Relaxed crystal structures

Bi2GeSe4 (R-3m), relaxed in r2SCAN+rVV10:
{"group": "R-3m", "cell": {"a": 4.092, "c": 39.115}, "sites": [["Ge", "3a", 0, 0, 0], ["Bi", "6c", 0, 0, 0.4237], ["Se", "6c", 0, 0, 0.1307], ["Se", "6c", 0, 0, 0.2935]]}

GeAsSe (P-3m1), relaxed in r2SCAN+D4:
{"group": "P-3m1", "cell": {"a": 3.704, "c": 12.34}, "sites": [["Ge", "2d", "1/3", "2/3", 0.0787], ["Se", "2c", 0, 0, 0.1882], ["As", "2d", "1/3", "2/3", 0.5538]]}

Bi4GeSe4 (P-3m1), relaxed in r2SCAN+D4:
{"group": "P-3m1", "cell": {"a": 4.199, "c": 17.192}, "sites": [["Ge", "1a", 0, 0, 0], ["Bi", "2d", "1/3", "2/3", 0.1998], ["Bi", "2d", "1/3", "2/3", 0.5512], ["Se", "2c", 0, 0, 0.2895], ["Se", "2d", "1/3", "2/3", 0.9106]]}

GeSb4Se4 (P-3m1), relaxed in r2SCAN+D4:
{"group": "P-3m1", "cell": {"a": 4.055, "c": 17.644}, "sites": [["Ge", "1a", 0, 0, 0], ["Sb", "2d", "1/3", "2/3", 0.197], ["Sb", "2d", "1/3", "2/3", 0.4541], ["Se", "2c", 0, 0, 0.2837], ["Se", "2d", "1/3", "2/3", 0.9095]]}

GeSb4Se4 (R-3m), relaxed in r2SCAN+D4:
{"group": "R-3m", "cell": {"a": 4.037, "c": 54.174}, "sites": [["Ge", "3a", 0, 0, 0], ["Sb", "6c", 0, 0, 0.2691], ["Sb", "6c", 0, 0, 0.1818], ["Se", "6c", 0, 0, 0.0925], ["Se", "6c", 0, 0, 0.3627]]}

GeSb4Se4 (R-3m), relaxed in r2SCAN+rVV10:
{"group": "R-3m", "cell": {"a": 4.031, "c": 53.865}, "sites": [["Ge", "3a", 0, 0, 0], ["Sb", "6c", 0, 0, 0.2688], ["Sb", "6c", 0, 0, 0.1819], ["Se", "6c", 0, 0, 0.0931], ["Se", "6c", 0, 0, 0.3627]]}

GeSb4Se4 (P3m1), relaxed in r2SCAN+D4:
{"group": "P3m1", "cell": {"a": 4.044, "c": 17.737}, "sites": [["Se", "1a", 0, 0, 0], ["Sb", "1b", "1/3", "2/3", 0.0876], ["Se", "1c", "2/3", "1/3", 0.1913], ["Sb", "1a", 0, 0, 0.2982], ["Se", "1b", "1/3", "2/3", 0.3841], ["Se", "1c", "2/3", "1/3", 0.5465], ["Ge", "1a", 0, 0, 0.6142], ["Sb", "1b", "1/3", "2/3", 0.7448], ["Sb", "1c", "2/3", "1/3", 0.8365]]}

GeSb4Se4 (P-3m1), relaxed in r2SCAN+D4:
{"group": "P-3m1", "cell": {"a": 4.029, "c": 35.786}, "sites": [["Ge", "2d", "1/3", "2/3", 0.0283], ["Se", "2c", 0, 0, 0.0628], ["Se", "2d", "1/3", "2/3", 0.8559], ["Sb", "2d", "1/3", "2/3", 0.1867], ["Se", "2c", 0, 0, 0.2397], ["Sb", "2d", "1/3", "2/3", 0.7087], ["Se", "2d", "1/3", "2/3", 0.3348], ["Sb", "2c", 0, 0, 0.4152], ["Sb", "2d", "1/3", "2/3", 0.5393]]}
